Relaxed structures: P-3m1 Ti2O(01-11) on P63/mmc Hf(0001)

4 cells of Ti2O(01-11) on 7 of Hf(0001), with [1-213] along [1-100]; the film is strained by −1.1% and −3.3% in the plane and +1.2% along its normal. The learned potential PET-MAD placed the film on the substrate, for up to three pairs of terminations. DFT then relaxed up to 6 Å on each side of the interface, with the rest of the substrate held and the rest of the film rigid, and the same atoms of each slab alone.

The interface (35 Hf, 24 O and 48 Ti atoms), relaxed in r2SCAN+rVV10:
107
Lattice="0 5.5126 0 -11.1395 -2.7563 0 0 0 38.4" pbc="T T F"
Hf -9.552 -1.838 7.182
Hf -7.96 0.919 7.182
Hf -4.778 0.919 7.182
Hf -1.595 0.919 7.182
Hf -6.369 3.675 7.182
Hf -3.186 3.675 7.182
Hf -0.004 3.675 7.182
Hf -7.957 -0.92 9.603
Hf -4.775 -0.92 9.603
Hf -9.549 1.836 9.603
Hf -6.366 1.836 9.603
Hf -3.183 1.836 9.603
Hf -0.001 1.836 9.603
Hf -1.592 4.593 9.603
Hf -9.548 -1.837 12.165
Hf -7.957 0.919 12.165
Hf -4.774 0.919 12.165
Hf -1.591 0.919 12.165
Hf -6.366 3.675 12.165
Hf -3.183 3.675 12.165
Hf 0 3.675 12.165
Hf -3.239 1.776 14.632
Hf -7.949 -0.869 14.655
Hf -4.757 -0.95 14.663
Hf -6.368 1.81 14.653
Hf -9.53 1.863 14.717
Hf -0.024 1.89 14.671
Hf -1.565 4.529 14.664
Hf -1.735 0.81 17.015
Hf -9.539 -1.539 17.143
Hf -6.366 3.642 17.129
Hf -3.188 3.462 17.156
Hf -4.86 0.69 17.276
Hf -7.921 0.987 17.309
Hf -10.96 1.232 17.392
Ti -0.446 0.88 19.549
O -7.828 1.177 19.649
Ti -3.236 1.62 19.618
Ti -6.07 2.289 19.601
Ti -8.869 2.904 19.587
Ti -6.787 -0.574 19.732
O -4.998 0.579 19.664
O -10.653 1.827 19.736
Ti -9.594 0.057 19.786
Ti -1.333 3.564 19.791
Ti -4.016 4.311 19.759
O -2.232 -0.122 19.921
Ti -7.752 1.443 21.842
Ti -10.538 2.135 21.85
O -6.729 -0.332 21.942
Ti -2.173 0.116 21.905
Ti -4.968 0.78 21.857
O -9.519 0.339 21.956
O -1.166 3.805 21.977
O -3.955 4.511 21.967
Ti -8.496 -1.468 22.056
Ti -0.159 1.99 22.064
Ti -2.951 2.71 22.099
Ti -5.72 3.379 22.066
Ti -3.864 -0.701 24.119
Ti -6.647 -0.015 24.105
Ti -9.427 0.672 24.104
Ti -1.073 4.12 24.118
O -8.418 -1.133 24.219
O -0.061 2.313 24.224
O -2.849 3.009 24.237
O -5.637 3.693 24.224
Ti -10.191 -2.252 24.373
Ti -1.837 1.193 24.373
Ti -4.622 1.883 24.373
Ti -7.407 2.572 24.373
Ti -8.326 -0.794 26.369
Ti -11.111 -0.105 26.369
Ti -2.756 3.34 26.369
Ti -5.541 4.029 26.369
O -10.108 -1.917 26.511
O -1.753 1.528 26.511
O -4.538 2.217 26.511
O -7.323 2.906 26.511
Ti -3.53 0.408 26.646
Ti -6.315 1.097 26.646
Ti -9.1 1.786 26.646
Ti -0.745 5.231 26.646
Ti -10.025 -1.612 28.625
Ti -1.671 1.834 28.625
Ti -4.456 2.523 28.625
Ti -7.24 3.212 28.625
O -0.651 0.052 28.765
O -3.436 0.741 28.765
O -6.22 1.43 28.765
O -9.005 2.119 28.765
Ti -5.205 -0.367 28.925
Ti -7.99 0.322 28.925
Ti -10.775 1.011 28.925
Ti -2.42 4.457 28.925
Ti -0.592 0.243 30.852
Ti -3.377 0.933 30.852
Ti -6.162 1.622 30.852
Ti -8.947 2.311 30.852
Ti -6.897 -1.207 31.091
Ti -9.682 -0.518 31.091
Ti -1.327 2.928 31.091
Ti -4.112 3.617 31.091
O -5.148 -0.171 31.184
O -7.933 0.518 31.184
O -10.718 1.207 31.184
O -2.364 4.653 31.184

The strained slab of P-3m1 Ti2O(01-11) alone (24 O and 48 Ti atoms), relaxed in r2SCAN+rVV10:
72
Lattice="0 5.5126 0 -11.1395 -2.7563 0 0 0 25.6" pbc="T T F"
O -2.266 -0.129 6.953
O -5.051 0.56 6.953
O -7.836 1.249 6.953
O -10.621 1.938 6.953
Ti -0.519 0.932 7.052
Ti -3.304 1.621 7.053
Ti -6.089 2.31 7.052
Ti -8.873 2.999 7.053
Ti -6.806 -0.498 7.346
Ti -9.591 0.191 7.346
Ti -1.236 3.637 7.346
Ti -4.021 4.326 7.346
Ti -2.201 0.085 9.233
Ti -4.986 0.774 9.233
Ti -7.771 1.463 9.233
Ti -10.556 2.152 9.233
O -6.75 -0.33 9.421
O -9.535 0.358 9.421
O -1.18 3.804 9.421
O -3.965 4.493 9.421
Ti -8.52 -1.456 9.546
Ti -0.165 1.989 9.546
Ti -2.95 2.678 9.546
Ti -5.735 3.367 9.546
Ti -3.87 -0.692 11.523
Ti -6.655 -0.003 11.523
Ti -9.44 0.686 11.523
Ti -1.085 4.131 11.523
O -8.432 -1.125 11.668
O -0.078 2.321 11.668
O -2.863 3.01 11.668
O -5.647 3.699 11.668
Ti -10.208 -2.251 11.804
Ti -1.854 1.195 11.804
Ti -4.639 1.884 11.804
Ti -7.424 2.573 11.804
Ti -8.343 -0.793 13.8
Ti -11.128 -0.104 13.8
Ti -2.773 3.342 13.8
Ti -5.558 4.031 13.8
O -10.125 -1.916 13.942
O -1.77 1.53 13.942
O -4.555 2.219 13.942
O -7.34 2.908 13.942
Ti -3.547 0.409 14.077
Ti -6.332 1.098 14.077
Ti -9.117 1.787 14.077
Ti -0.762 5.233 14.077
Ti -10.042 -1.61 16.056
Ti -1.688 1.835 16.056
Ti -4.473 2.524 16.056
Ti -7.257 3.213 16.056
O -0.668 0.053 16.197
O -3.453 0.742 16.197
O -6.237 1.431 16.197
O -9.022 2.12 16.197
Ti -5.222 -0.365 16.357
Ti -8.007 0.324 16.357
Ti -10.792 1.013 16.357
Ti -2.437 4.458 16.357
Ti -0.609 0.245 18.284
Ti -3.394 0.934 18.284
Ti -6.179 1.623 18.284
Ti -8.964 2.312 18.284
Ti -6.914 -1.206 18.522
Ti -9.699 -0.516 18.522
Ti -1.344 2.929 18.522
Ti -4.129 3.618 18.522
O -5.165 -0.17 18.616
O -7.95 0.52 18.616
O -10.735 1.209 18.616
O -2.381 4.654 18.616
